Relaxed surfaces of CsSn7Se8S6 (R-3)

Miller indices refer to the conventional cell with roughly a = 10.0 Å, c = 44.5 Å. A slab's termination, or an adsorbate's site, needn't be the most stable one. Unless it was free, the lattice is the bulk crystal's, which may come from another functional.

A (0001) slab (2 Cs, 12 S, 16 Se and 14 Sn atoms), relaxed in r2SCAN+rVV10:
44
Lattice="9.9828 0 0 -4.9914 8.6453 0 0 0 28.3939" pbc="T T F"
Se 0 0 8.188
Se 6.418 1.199 8.244
Se 2.821 2.488 8.244
Se 5.736 4.958 8.244
S -0.715 3.744 8.408
S 2.107 6.154 8.408
S -1.392 7.393 8.408
Sn 2.136 0.382 9.786
Sn 8.585 1.659 9.786
Sn 4.991 2.882 9.832
Sn 1.389 4.115 9.839
Sn -2.122 5.385 9.839
Sn 4.254 6.605 9.786
Sn 0.734 7.791 9.839
S 0.715 2.014 11.256
S -3.605 7.02 11.256
S 2.89 8.257 11.256
Se 4.242 0.78 11.444
Se 7.186 3.284 11.444
Se 3.546 4.582 11.444
Se 0 5.764 11.475
Cs 0 0 14.053
Cs 4.991 2.882 14.341
Se 0.75 2.102 16.95
Se 0 5.764 16.919
Se -3.546 6.945 16.95
Se 2.797 8.244 16.95
S 4.277 0.868 17.138
S 7.093 3.27 17.138
S 3.605 4.507 17.138
Sn 0 0 18.562
Sn 6.39 1.223 18.608
Sn 2.856 2.5 18.608
Sn -0.734 3.736 18.555
Sn 5.729 4.922 18.608
Sn 2.122 6.142 18.555
Sn -1.389 7.412 18.555
S 1.392 4.134 19.986
S -2.107 5.373 19.986
S 0.715 7.783 19.986
Se 2.171 0.394 20.15
Se 8.556 1.683 20.15
Se 4.991 2.882 20.206
Se 4.247 6.569 20.15

A (3-1-21) slab (8 Cs, 48 S, 64 Se and 56 Sn atoms), relaxed in r2SCAN+rVV10 with the first 88 atoms held:
176
Lattice="15.9523 0 0 6.5817 24.6937 0 0 0 31.4409" pbc="T T F"
Sn 10.444 5.985 12.65
Sn 11.778 2.48 12.703
Sn 9.049 9.518 12.664
Sn 7.782 13.009 12.696
Sn 6.383 16.553 12.723
Sn 21.008 20.042 12.674
Sn 19.663 23.604 12.686
Cs 15.466 22.011 13.015
Se 0.781 2.354 13.433
S 15.55 5.911 13.393
Se 14.076 9.351 13.41
S 11.553 16.454 13.436
Se 9.998 19.937 13.443
S 12.871 12.982 13.453
Se 8.722 23.474 13.474
S 9.809 3.74 13.836
Se 8.311 7.167 13.837
Se 10.965 0.186 13.899
S 7.133 10.807 13.911
S 5.818 14.268 13.883
Se 20.215 17.76 13.893
Se 18.92 21.267 13.935
Se 16.443 12.331 14.247
Se 4.518 1.737 14.345
S 3.02 5.164 14.346
Se 17.816 8.718 14.283
Se 15.148 15.837 14.289
S 13.593 19.329 14.299
S 12.277 22.79 14.271
Se 12.048 6.55 14.749
Se 10.689 10.124 14.708
Se 9.413 13.661 14.739
S 7.858 17.144 14.746
S 6.539 20.616 14.729
S 13.231 2.992 14.789
Se 21.287 24.246 14.772
Cs 3.945 11.586 15.167
Sn 2.385 2.919 15.532
Sn 17.003 6.424 15.479
Sn 15.7 9.993 15.496
Sn 14.355 13.555 15.508
Sn 13.027 17.044 15.459
Sn 11.629 20.588 15.486
Sn 10.362 24.08 15.518
Sn 11.303 4.252 15.933
Sn 9.958 7.814 15.945
Sn 7.32 14.889 15.909
Sn 5.925 18.422 15.922
Sn 12.63 0.764 15.982
Sn 8.654 11.384 15.962
Sn 20.611 21.913 15.955
Cs 5.76 6.222 16.274
S 1.847 0.664 16.695
Se 16.245 4.147 16.702
Se 14.969 7.684 16.733
Se 13.61 11.258 16.692
S 12.426 14.815 16.652
Se 10.952 18.255 16.669
S 9.748 21.886 16.712
S 6.686 12.643 17.095
Se 5.187 16.071 17.096
S 18.646 23.172 17.142
Se 10.51 1.97 17.151
Se 9.215 5.477 17.194
Se 7.841 9.09 17.158
S 19.962 19.711 17.17
Se 5.442 0.047 17.548
S 2.572 7 17.53
Se 14.693 17.622 17.542
Se 13.319 21.235 17.506
S 3.888 3.539 17.558
Se 17.347 10.641 17.604
S 15.848 14.068 17.605
S 14.105 1.354 18.005
S 12.786 4.826 17.988
Se 11.582 8.456 18.031
S 10.108 11.896 18.048
Se 8.924 15.454 18.008
Se 7.565 19.027 17.967
Se 6.289 22.565 17.998
Cs 16.774 20.49 18.426
Sn 3.322 1.254 18.718
Sn 1.923 4.798 18.745
Sn 13.88 15.327 18.738
Sn 16.609 8.29 18.777
Sn 15.214 11.823 18.791
Sn 12.576 18.897 18.754
Sn 11.231 22.459 18.767
Se 5.534 20.304 7.812
S 12.139 2.563 7.932
Se 10.922 6.13 7.865
Se 8.256 13.164 7.868
Se 6.982 16.826 7.932
S 9.833 9.729 8.099
S 20.562 23.983 8.099
Sn 12.427 0.656 9.419
Sn 20.309 21.906 9.429
Sn 10.983 4.105 9.503
Sn 9.664 7.695 9.481
Sn 8.339 11.138 9.456
Sn 6.937 14.742 9.468
Sn 5.566 18.341 9.512
Se 18.016 23.022 10.368
Se 17.64 6.728 10.636
Se 7.421 8.827 10.59
Cs 18.334 13.197 10.622
Se 4.725 15.947 10.644
S 10.263 1.924 10.722
S 8.948 5.37 10.678
Se 6.083 12.394 10.719
Se 13.591 17.277 10.668
S 19.528 19.558 10.662
Se 11.124 24.367 10.734
Se 3.203 3.248 10.751
S 16.328 10.315 10.841
S 14.841 13.667 10.752
S 12.489 20.842 10.957
Se 13.882 1.321 11.472
Se 12.585 4.783 11.472
S 11.037 8.249 11.493
S 9.711 11.731 11.481
Se 8.511 15.343 11.48
S 7.025 18.798 11.514
Se 21.858 22.327 11.488
Cs 6.874 2.67 11.635
Sn 16.254 8.209 12.227
Sn 10.893 22.25 12.246
Sn 2.969 1.125 12.264
Sn 1.625 4.694 12.275
Sn 14.826 11.706 12.264
Sn 13.566 15.221 12.271
Sn 12.2 18.753 12.292
Sn 20.039 23.748 19.149
Sn 12.092 2.587 19.17
Sn 10.831 6.101 19.176
Sn 9.404 9.599 19.213
Sn 8.081 13.113 19.166
Sn 6.736 16.683 19.177
Sn 21.346 20.252 19.195
Cs 18.784 15.137 19.806
S 14.62 9.558 19.948
S 9.262 23.704 19.927
Se 1.195 2.465 19.961
S 15.947 6.076 19.96
Se 13.073 13.025 19.969
Se 11.775 16.486 19.969
Se 10.382 20.174 19.953
S 19.751 21.66 20.484
S 9.329 7.493 20.6
S 10.817 4.141 20.689
Se 3.622 5.414 20.722
Se 6.502 14.559 20.69
S 15.394 15.884 20.719
Se 5.163 18.135 20.707
Se 12.067 0.53 20.773
Se 4.981 1.861 20.797
Cs 7.324 4.611 20.819
Se 8.018 11.08 20.805
S 16.71 12.438 20.763
S 12.712 22.944 20.779
Se 18.237 8.981 20.851
Se 14.223 19.479 21.073
Sn 14.675 13.703 21.938
Sn 10.721 24.161 21.929
Sn 2.768 3.066 21.972
Sn 17.319 6.67 21.985
Sn 15.993 10.113 21.96
Sn 13.231 17.152 22.022
Sn 11.93 20.596 22.012
S 15.824 8.078 23.342
S 11.677 18.519 23.342
Se 2.723 0.981 23.508
S 13.518 15.245 23.509
Se 1.449 4.643 23.573
Se 14.735 11.678 23.575
Se 10.753 22.197 23.629

A (01-12) slab (4 Cs, 24 S, 32 Se and 28 Sn atoms), relaxed in r2SCAN+rVV10:
88
Lattice="9.9828 0 0 0 15.9523 0 0 0 32.5751" pbc="T T F"
Se 8.75 4.79 8.088
S 5.767 12.048 8.124
Sn 6.49 3.398 8.151
Se 7.918 1.328 9.19
Se 2.328 4.331 9.208
Se 5.057 10.292 9.24
Se 9.596 13.872 9.26
Sn 0.017 3.089 9.557
Sn 7.55 12.489 9.673
Se 1.422 0.922 10.409
S 8.761 10.484 10.407
S 2.99 13.29 10.51
S 5.737 3.955 10.652
Cs 0.05 7.125 10.661
Sn 3.511 2.637 10.755
Sn 0.865 12.18 10.829
Se 4.93 0.428 11.415
S 2.061 9.97 11.51
Sn 4.261 11.416 11.522
Sn 7.102 1.986 11.69
S 6.438 12.903 11.824
Se 9.222 3.743 11.994
Se 5.773 9.292 12.575
S 8.555 0.109 12.724
Sn 0.675 1.583 12.931
Sn 7.876 10.935 12.889
S 2.846 3.142 13.097
Se 9.976 12.65 13.229
Cs 5.113 5.826 13.51
S 9.332 8.975 13.763
S 2.081 15.609 13.848
Sn 4.239 1.077 13.993
Sn 1.452 10.467 14.01
S 6.347 2.61 14.117
Se 3.613 12.077 14.096
Se 2.84 8.323 14.869
Se 5.724 14.985 14.899
Sn 7.82 0.69 15.137
Sn 5.022 9.985 15.117
Se 9.929 2.357 15.416
Se 7.188 11.608 15.403
Se 6.472 7.838 16.109
S 9.229 14.693 16.125
Sn 1.354 0.211 16.306
Sn 8.628 9.494 16.269
Se 3.51 1.867 16.466
S 0.754 10.965 16.451
Se 0.054 7.349 17.159
Se 2.795 14.049 17.172
Sn 2.163 9.015 17.438
Sn 4.961 15.672 17.458
Se 7.143 1.382 17.706
Se 4.259 10.672 17.676
S 3.636 7.095 18.458
Se 6.37 13.581 18.479
Sn 5.743 8.628 18.582
Sn 8.531 15.19 18.566
S 7.902 10.049 18.727
S 0.651 0.731 18.812
Cs 4.869 3.88 19.065
Se 0.007 13.008 19.346
S 7.137 6.563 19.478
Sn 9.307 8.122 19.644
Sn 2.107 14.723 19.686
S 1.428 9.596 19.851
Se 4.21 0.413 20
Se 0.761 5.962 20.581
S 3.545 12.754 20.751
Sn 2.881 7.72 20.885
Sn 5.722 14.241 21.053
S 7.922 15.687 21.065
Se 5.053 9.277 21.16
Sn 9.118 13.478 21.746
Sn 6.472 7.068 21.82
Cs 9.933 2.58 21.914
S 4.246 5.75 21.923
S 6.993 12.367 22.065
Se 8.56 8.783 22.166
S 1.222 15.173 22.168
Sn 2.433 13.169 22.902
Sn 9.965 6.616 23.018
Se 0.387 11.786 23.316
Se 4.925 15.365 23.335
Se 7.655 5.374 23.367
Se 2.064 8.377 23.385
Sn 3.492 6.307 24.424
Se 1.233 4.915 24.487
S 4.216 13.61 24.451

A (11-20) slab (6 Cs, 36 S, 48 Se and 42 Sn atoms), relaxed in r2SCAN+rVV10:
132
Lattice="15.9523 0 0 -6.2471 16.1227 0 0 0 32.0011" pbc="T T F"
Se 10.883 6.968 7.72
Se 0.614 9.137 7.85
S 10.147 10.529 8.742
S -0.128 12.685 8.893
S 10.447 2.545 9.214
Sn 10.742 4.9 9.188
Se 8.759 13.973 9.175
Se 4.809 0.045 9.348
Sn 0.484 7.06 9.317
S 0.203 4.711 9.366
Sn 9.748 8.306 9.688
Sn -0.527 10.426 9.851
Se 13.95 1.443 10.062
Se 3.706 3.59 10.211
Sn 8.622 11.678 10.328
S 8.834 5.816 10.431
Sn -1.669 13.849 10.494
S -1.371 8.02 10.606
Cs 7.202 2.612 10.786
Cs 2.796 13.292 10.813
Se 7.536 9.228 10.858
Se 12.598 5.022 10.976
Sn 7.333 15.186 10.976
Sn 3.275 1.206 11.139
Se 2.383 7.197 11.079
Se -2.693 11.387 11.066
Sn 11.942 2.397 11.433
Sn 1.645 4.561 11.543
Se 6.338 12.636 11.619
S 11.095 8.299 11.772
Se -3.882 14.811 11.792
S 0.922 10.502 11.891
Se 4.921 16.01 12.09
Se 0.951 2.057 12.306
Sn 10.437 5.844 12.48
S 9.855 11.747 12.504
Sn 0.256 8.015 12.622
S -0.312 13.936 12.605
S 9.905 3.352 12.921
S -0.287 5.548 13.072
Sn 9.102 9.344 13.152
Se 8.651 15.263 13.241
Se 4.727 1.339 13.347
Sn -1.095 11.533 13.311
Se 8.259 6.832 13.722
S 13.259 2.474 13.763
S 3.056 4.664 13.912
Se -1.865 9.031 13.902
Sn 7.836 12.76 13.857
Sn -2.352 14.957 14.011
Sn 12.653 0.065 14.482
Se 12.102 5.93 14.547
S 7.152 10.38 14.532
Sn 2.436 2.253 14.608
Se 1.97 8.103 14.67
S -3.008 12.591 14.674
Sn 11.311 3.429 15.108
S 5.833 13.716 15.175
Sn 1.091 5.618 15.254
Se 10.692 9.544 15.297
S -4.333 15.932 15.311
Se 0.53 11.793 15.436
Se 10.468 0.961 15.787
Se 0.292 3.16 15.948
Sn 9.933 6.958 15.922
Cs 5.748 5.284 15.993
Cs 3.957 10.838 16.008
Sn -0.228 9.164 16.079
Se 9.413 12.963 16.053
Se -0.762 15.162 16.214
Se 9.175 4.329 16.565
S 14.038 0.191 16.69
Se -0.987 6.578 16.704
Sn 8.615 10.504 16.747
S 3.872 2.406 16.826
Sn -1.606 12.693 16.893
S 12.713 3.532 17.327
Se 7.735 8.019 17.331
Sn 7.269 13.869 17.393
S 2.553 5.742 17.469
Se -2.397 10.193 17.454
Sn -2.947 16.058 17.519
Sn 12.058 1.166 17.99
Sn 1.87 3.363 18.144
Se 11.57 7.092 18.099
S 6.65 11.459 18.089
S -3.553 13.649 18.238
Se 1.446 9.29 18.279
Sn 10.8 4.589 18.69
Se 4.978 14.784 18.654
Se 1.054 0.859 18.76
Sn 0.603 6.779 18.849
S 9.992 10.575 18.929
S -0.2 12.771 19.08
S 10.018 2.187 19.396
Sn 9.449 8.108 19.379
S -0.15 4.375 19.497
Sn -0.732 10.278 19.522
Se 8.754 14.065 19.696
Se 4.784 0.113 19.911
S 8.783 5.621 20.11
Se 13.587 1.311 20.209
S -1.39 7.824 20.23
Se 3.367 3.487 20.382
Sn 8.061 11.562 20.458
Sn -2.237 13.725 20.568
Se 12.398 4.736 20.935
Se 7.323 8.926 20.922
Sn 6.431 14.917 20.862
Sn 2.372 0.937 21.025
Se -2.893 11.101 21.026
Se 2.169 6.895 21.143
Cs 6.909 2.831 21.188
Cs 2.503 13.511 21.215
S 11.076 8.103 21.396
Sn 11.374 2.273 21.507
S 0.871 10.306 21.57
Sn 1.083 4.445 21.673
Se 6 12.533 21.79
Se -4.245 14.68 21.939
Sn 10.233 5.696 22.15
Sn -0.042 7.816 22.313
S 9.502 11.411 22.635
Sn 9.221 9.063 22.684
Se 4.896 16.078 22.653
Se 0.946 2.149 22.826
Sn -1.036 11.223 22.813
S -0.742 13.577 22.787
S 9.833 3.438 23.108
S -0.442 5.594 23.259
Se 9.091 6.986 24.151
Se -1.177 9.154 24.281

A (12-32) slab (8 Cs, 48 S, 64 Se and 56 Sn atoms), relaxed in r2SCAN+rVV10 with the first 72 atoms held:
176
Lattice="18.8184 0 0 -2.9315 21.0996 0 0 0 28.7635" pbc="T T F"
Sn 5.409 0.617 12.346
S 14.726 0.666 12.334
Sn 7.729 3.626 12.319
Sn 10.022 6.666 12.305
Se 0.301 6.813 12.323
Sn 14.521 12.72 12.339
Sn -2.026 15.659 12.295
Sn 0.216 18.725 12.293
S 9.564 18.81 12.306
Se 16.853 3.842 12.371
Sn 12.273 9.644 12.354
Se 2.63 9.898 12.359
S 5.027 12.766 12.381
Se 7.13 15.859 12.42
Se 0.53 16.158 13.111
S 2.633 19.252 13.15
Se 7.961 1.02 13.172
Sn 17.136 1.274 13.176
Se 10.29 4.104 13.208
Sn 0.569 4.252 13.225
Se 12.557 7.076 13.159
Sn 2.862 7.291 13.211
Sn 5.182 10.301 13.185
S 14.684 10.252 13.197
S 16.914 13.208 13.224
Sn 7.444 13.292 13.237
Sn 9.686 16.358 13.235
Sn 11.957 19.297 13.192
Cs -0.696 9.97 13.864
S 0.705 1.819 14.048
Se 14.468 19.836 14.03
Se 3.086 4.715 14.053
Se 5.391 7.765 14.094
Se 7.695 10.737 14.05
S 9.815 13.907 14.09
S 12.05 16.873 14.107
S 4.591 1.279 14.716
Se 6.715 4.36 14.733
S 9.132 7.324 14.656
S 11.368 10.29 14.673
Se 13.487 13.46 14.713
Se 15.792 16.432 14.67
Se -0.722 19.482 14.711
Cs 3.06 14.226 14.9
Sn 11.496 7.839 15.528
Sn 13.739 10.905 15.526
S 4.269 10.989 15.54
Sn 1.795 19.945 15.538
Sn 6.978 1.823 15.587
Se 16.153 2.078 15.592
S -0.269 4.945 15.614
Sn 9.226 4.9 15.572
S 6.499 13.945 15.567
Sn 16.001 13.896 15.579
Sn -0.498 16.906 15.552
Se 8.626 17.121 15.605
Se 10.892 20.093 15.556
Se 1.834 8.039 15.653
Se 14.053 8.338 16.344
S 9.388 2.432 16.43
Sn -0.114 2.481 16.418
S 16.155 11.431 16.383
Sn 6.661 11.477 16.425
Se -0.266 14.299 16.405
Sn 8.909 14.553 16.409
Se 2.063 17.383 16.441
Se 4.33 20.355 16.392
Sn 13.453 20.571 16.444
S 11.618 5.387 16.457
Sn 2.148 5.472 16.471
Sn 4.391 8.538 16.468
Sn 11.16 17.531 16.458
S 4.165 1.599 7.846
Se 8.503 7.715 7.788
Se 13.097 13.816 7.841
Se -1.136 19.77 7.805
Se 10.735 10.749 7.89
S 6.127 4.769 8.027
S 15.298 16.879 8.067
Se 15.875 2.214 8.638
Se 3.835 11.231 8.576
S -0.577 5.196 8.695
Se 5.891 14.419 8.798
Se 8.226 17.458 8.755
S 1.361 8.321 8.902
S 10.57 20.438 8.926
Sn 5.972 2.587 9.157
Sn 8.185 5.571 9.165
Sn 10.514 8.517 9.221
Sn 12.826 11.59 9.175
Sn 15.134 14.68 9.172
Sn -1.455 17.624 9.198
Sn 0.874 20.652 9.212
Cs 16.711 8.303 9.532
Se 8.611 2.917 9.71
S 10.764 6.01 9.945
Se 13.178 8.907 9.897
Se -1.033 14.992 9.863
Sn 1.317 6.08 10.004
Sn 3.491 9.113 9.998
Se 15.491 11.941 9.968
Sn 8.074 15.163 10.031
S 1.114 18.116 9.985
Sn 10.401 18.199 10.012
S 3.335 21.058 10.016
Sn 15.618 0.063 10.06
Sn 17.881 3.099 10.056
Sn 5.803 12.101 10.055
Cs 4.629 17.684 10.331
Se 3.889 6.52 10.63
Se 8.396 12.525 10.777
Se 13.026 18.574 10.784
S 18.082 0.606 10.903
S 1.474 3.575 10.893
S 6.001 9.625 10.873
Se 10.684 15.566 10.852
Cs 11.36 1.046 11.249
Se 5.102 3.178 11.538
S 14.377 15.194 11.517
S -2.197 18.163 11.516
Se 2.841 0.216 11.558
Se 7.434 6.272 11.564
S 9.818 9.136 11.552
Se 11.952 12.228 11.566
Se 2.455 2.881 17.206
S 4.562 6.034 17.248
S 6.806 9.002 17.246
Se 9.231 11.968 17.198
S 11.364 15.061 17.211
Se 13.749 17.925 17.199
Se -2.738 21.018 17.225
Cs 12.754 2.051 17.515
S 6.032 2.491 17.86
Se 10.498 8.631 17.912
S 15.182 14.572 17.891
S 0.89 20.622 17.871
Se 8.156 5.623 17.98
Se 12.786 11.672 17.986
Se -1.525 17.677 18.134
Cs 16.553 6.512 18.432
Sn 6.233 -0.002 18.708
Sn 8.496 3.035 18.704
S 17.848 3.138 18.747
Sn 13.109 9.034 18.732
Sn 15.379 12.096 18.709
Sn 10.782 5.998 18.751
S 1.25 6.08 18.778
Se 5.692 12.256 18.796
Sn -1.126 15.084 18.766
Sn 1.047 18.117 18.76
S 10.419 18.187 18.819
Se 3.398 9.205 18.901
Se 8.005 15.29 18.867
Se 15.503 0.18 19.054
Cs 4.471 15.894 19.232
Sn 10.668 15.68 19.543
Sn 18.142 0.511 19.606
Sn 1.49 3.545 19.552
Sn 3.819 6.573 19.566
Sn 6.049 9.517 19.592
Sn 8.356 12.607 19.588
Sn 12.997 18.626 19.598
S 10.612 3.758 19.837
S 1.003 15.876 19.861
Se 12.957 6.739 20.008
Se 15.291 9.778 19.966
Se 8.239 0.883 20.125
S 2.942 19.001 20.069
Se -1.471 12.966 20.188
S 5.884 7.318 20.696
S 15.055 19.428 20.737
S 1.131 1.498 20.917
Se 8.085 10.381 20.922
Se 10.448 13.448 20.874
Se 3.501 4.427 20.958
Se 12.68 16.481 20.976

A (3-1-21) slab (8 Cs, 48 S, 64 Se and 56 Sn atoms), relaxed in r2SCAN+rVV10 with the first 60 atoms held:
176
Lattice="15.9523 0 0 6.5817 24.6937 0 0 0 29.1037" pbc="T T F"
Cs 3.945 11.586 12.369
Sn 2.385 2.919 12.734
Sn 17.003 6.424 12.681
Sn 15.7 9.993 12.698
Sn 14.355 13.555 12.71
Sn 13.027 17.044 12.661
Sn 11.629 20.588 12.688
Sn 10.362 24.08 12.72
Sn 11.303 4.252 13.135
Sn 9.958 7.814 13.147
Sn 7.32 14.889 13.111
Sn 5.925 18.422 13.124
Sn 12.63 0.764 13.184
Sn 8.654 11.384 13.164
Sn 20.611 21.913 13.157
Cs 5.76 6.222 13.476
S 1.847 0.664 13.897
Se 16.245 4.147 13.904
Se 14.969 7.684 13.935
Se 13.61 11.258 13.894
S 12.426 14.815 13.854
Se 10.952 18.255 13.871
S 9.748 21.886 13.914
S 6.686 12.643 14.297
Se 5.187 16.071 14.298
S 18.646 23.172 14.344
Se 10.51 1.97 14.353
Se 9.215 5.477 14.396
Se 7.841 9.09 14.36
S 19.962 19.711 14.372
S 2.572 7 14.732
Se 14.693 17.622 14.744
Se 13.319 21.235 14.708
Se 5.442 0.047 14.75
S 3.888 3.539 14.759
Se 17.347 10.641 14.806
S 15.848 14.068 14.807
S 14.105 1.354 15.207
S 12.786 4.826 15.19
Se 11.582 8.456 15.233
S 10.108 11.896 15.249
Se 8.924 15.454 15.21
Se 7.565 19.027 15.169
Se 6.289 22.565 15.199
Cs 16.774 20.49 15.628
Sn 3.322 1.254 15.92
Sn 1.923 4.798 15.947
Sn 13.88 15.327 15.94
Sn 16.609 8.29 15.979
Sn 15.214 11.823 15.993
Sn 12.576 18.897 15.956
Sn 11.231 22.459 15.969
Sn 12.172 2.632 16.383
Sn 10.905 6.123 16.416
Sn 9.507 9.667 16.443
Sn 8.179 13.156 16.393
Sn 6.834 16.718 16.406
Sn 5.531 20.288 16.423
Sn 20.149 23.793 16.37
Cs 18.589 15.125 16.735
Se 17.604 6.73 7.813
Se 13.642 17.291 7.899
Se 11.134 24.369 7.932
Se 3.343 3.346 8.001
S 14.923 13.727 7.951
Se 11.554 4.524 8.236
S 16.721 10.451 8.162
S 12.545 20.86 8.173
Se 13.226 1.158 8.416
S 9.067 11.594 8.354
Se 7.922 15.147 8.362
Se 21.221 22.204 8.364
S 11.113 8.487 8.513
S 6.81 18.736 8.588
Cs 6.86 3.849 9.165
Sn 16.399 8.343 9.423
Sn 15.079 11.794 9.438
Sn 3.081 1.195 9.469
Sn 1.677 4.752 9.5
Sn 13.667 15.215 9.5
Sn 12.285 18.755 9.524
Sn 10.99 22.287 9.488
Sn 10.764 6.417 9.738
Sn 9.364 9.682 9.832
Sn 6.61 16.674 9.947
Sn 21.234 20.125 9.929
Cs 15.487 21.903 9.896
Sn 19.816 23.728 9.931
Sn 11.728 2.572 10.023
Sn 7.902 13.077 9.966
Se 8.344 7.221 10.374
Se 14.139 9.427 10.397
Se 0.828 2.359 10.502
S 15.627 5.944 10.623
Se 10.059 19.937 10.563
Se 8.782 23.513 10.649
S 12.948 13.023 10.655
S 11.596 16.46 10.654
Se 20.306 17.747 11.016
Se 10.994 0.072 11.074
S 7.191 10.835 11.122
S 5.862 14.291 11.101
Se 18.974 21.296 11.127
S 9.76 3.588 11.21
Se 4.6 1.749 11.539
S 3.084 5.204 11.546
Se 17.949 8.676 11.511
Se 16.515 12.447 11.524
Se 15.199 15.894 11.532
S 13.664 19.348 11.534
S 12.362 22.801 11.531
Se 12.22 6.462 11.877
Se 10.774 10.31 11.908
S 13.256 3.002 11.979
Se 9.463 13.708 11.981
S 7.929 17.175 11.998
S 6.616 20.651 12.003
Se 21.348 24.272 11.985
Se 1.186 2.439 17.119
S 15.918 6.061 17.101
S 14.605 9.536 17.105
Se 13.071 13.004 17.123
S 9.278 23.709 17.124
Se 11.76 16.402 17.196
Se 10.314 20.25 17.226
Se 11.353 0.268 17.565
S 10.172 3.91 17.572
S 8.87 7.364 17.57
Se 7.335 10.818 17.572
Se 6.019 14.265 17.58
Se 20.537 18.035 17.592
S 19.45 21.507 17.558
S 12.774 23.124 17.894
Se 4.959 1.946 18.03
Se 3.56 5.415 17.976
S 16.672 12.42 18.003
S 15.343 15.877 17.982
Se 18.181 8.964 18.088
S 10.938 10.251 18.45
S 9.586 13.688 18.449
Se 13.752 3.198 18.455
Se 12.475 6.774 18.54
S 6.907 20.768 18.481
Se 21.706 24.353 18.602
Se 8.395 17.284 18.707
Se 14.19 19.491 18.73
Sn 14.632 13.635 19.137
Sn 10.806 24.14 19.081
Sn 2.718 2.983 19.173
Cs 7.047 4.808 19.208
Sn 17.253 6.587 19.175
Sn 15.924 10.037 19.157
Sn 13.17 17.03 19.271
Sn 11.77 20.295 19.366
Sn 12.871 0.823 19.634
Sn 11.544 4.425 19.616
Sn 10.249 7.956 19.579
Sn 8.867 11.496 19.604
Sn 20.857 21.96 19.604
Sn 7.455 14.917 19.666
Sn 6.135 18.368 19.681
Cs 15.674 22.863 19.938
S 15.724 7.976 20.515
S 11.421 18.225 20.59
Se 2.727 0.86 20.687
Se 1.313 4.507 20.74
Se 14.612 11.565 20.742
S 13.467 15.118 20.75
S 9.989 5.852 20.931
S 5.813 16.26 20.942
Se 10.98 22.188 20.868
Se 19.191 23.365 21.103
Se 11.4 2.343 21.172
Se 8.892 9.42 21.204
S 7.611 12.985 21.152
Se 20.882 19.981 21.291

A (02-21) slab (6 Cs, 36 S, 48 Se and 42 Sn atoms), relaxed in r2SCAN+rVV10:
132
Lattice="9.9828 0 0 -4.9914 29.8887 0 0 0 31.7687" pbc="T T F"
Se 8.504 3.99 7.679
S 3.031 12.346 7.894
S -1.075 10.727 8.411
S 4.424 1.906 8.48
Sn 6.524 2.909 8.829
Sn 1.074 11.502 9.032
Se 2.04 4.619 9.185
S 6.488 13.405 9.442
Cs -0.513 7.481 9.641
Sn -0.014 3.191 9.772
Sn 4.539 12.058 9.808
Se 7.97 1.28 10.17
S 2.137 9.782 10.36
Se 5.875 9.938 10.367
S 5.782 4.456 10.602
Sn 3.561 3.003 10.678
Sn 7.881 11.696 10.674
Se 4.362 27.605 10.721
Se 0.182 13.127 10.842
Se -0.059 18.324 10.862
Se 1.438 1.379 11.1
Se 0.237 25.371 11.45
Se 5.689 16.25 11.68
Se 9.169 4.539 11.859
Sn 2.365 26.566 11.887
Se 3.426 12.93 11.969
Sn -2.097 17.36 12.037
Sn 7.124 2.815 12.285
S -2.123 28.109 12.35
Se 4.965 1.294 12.368
S -0.865 9.877 12.373
Sn 1.372 11.111 12.378
Se 3.316 19.219 12.639
Cs 5.036 7.172 12.708
Sn -4.193 26.916 12.817
S 2.922 4.262 12.885
Sn 1.266 17.69 13.014
Se 7.196 12.813 13.129
S 3.815 25.109 13.227
Sn 0.81 2.826 13.407
Sn 5.025 11.09 13.415
S -0.72 15.907 13.439
S 8.64 1.376 13.722
Sn -0.659 26.603 13.721
S 1.517 28.068 13.654
Se 2.551 9.348 13.915
Sn 4.867 17.472 13.945
Se -2.832 19.044 13.925
Se 2.757 15.781 14.067
S -2.813 25.106 14.054
S 6.376 4.241 14.231
S 0.666 12.477 14.453
Cs 4.87 21.983 14.455
Sn 4.244 2.76 14.559
Sn -1.482 11.056 14.629
S 2.158 1.302 14.916
Se 5.004 28.185 14.946
S 0.459 18.783 15.114
Se 6.554 9.314 15.272
Sn 2.872 26.462 15.315
Se 0.689 24.826 15.387
Se 0.042 4.333 15.465
Sn -1.55 17.183 15.521
Se 4.224 12.538 15.664
Se 6.258 15.713 15.668
Sn 7.896 2.746 15.81
Sn 2.087 10.948 15.959
Se 5.759 1.156 16.104
Se -1.267 27.87 16.101
Sn -3.442 26.4 16.247
Se -0.042 9.361 16.304
Se 4.303 18.757 16.381
Se 3.428 4.38 16.497
Sn 2.119 17.12 16.453
S 4.532 24.8 16.655
Se -0.013 15.398 16.823
S 7.825 12.392 16.853
Sn 1.482 2.638 17.14
Sn 5.738 10.934 17.209
S 9.317 1.217 17.315
Cs 0.121 21.6 17.314
S 3.607 9.453 17.538
S -2.179 18.477 17.714
Se 2.235 27.802 17.702
Se -2.16 24.538 17.843
Sn 0.124 26.111 17.824
Se 7.432 4.346 17.854
S 1.343 12.318 18.046
Sn 5.65 16.979 18.047
S 3.475 15.515 18.115
S -4.271 27.676 18.33
Sn 4.958 2.604 18.354
Sn -0.81 10.868 18.362
S 1.177 18.474 18.542
Se 2.787 0.881 18.64
Sn 3.726 25.893 18.755
S 7.061 9.432 18.884
Sn -0.799 16.667 18.952
Cs 4.947 6.522 19.061
Se 1.676 24.364 19.13
Sn 8.611 2.583 19.391
S 0.865 3.817 19.395
Se 5.018 12.4 19.401
S 7.115 15.474 19.419
Sn 2.859 10.879 19.484
Sn -2.894 26.223 19.732
Se 6.556 0.764 19.8
Se 0.814 9.155 19.909
Sn 2.627 17.016 19.881
Se -0.698 27.332 20.088
Se 4.755 18.211 20.319
Se -1.438 12.315 20.669
Se 9.801 0.567 20.926
Se 5.051 25.258 20.906
Se 0.63 15.978 21.048
Sn 2.102 1.999 21.094
Sn 6.422 10.691 21.091
S 4.2 9.238 21.167
Se 4.107 3.756 21.402
S 7.846 3.912 21.409
Se 2.013 12.414 21.599
Sn 5.444 1.636 21.961
Sn 0.014 10.503 21.996
Cs 0.513 6.213 22.128
S 3.495 0.289 22.327
Se 7.943 9.075 22.584
Sn 8.909 2.192 22.736
Sn 3.459 10.785 22.94
S 5.559 11.788 23.289
S 1.075 2.967 23.358
S 6.951 1.348 23.875
Se 1.478 9.704 24.09
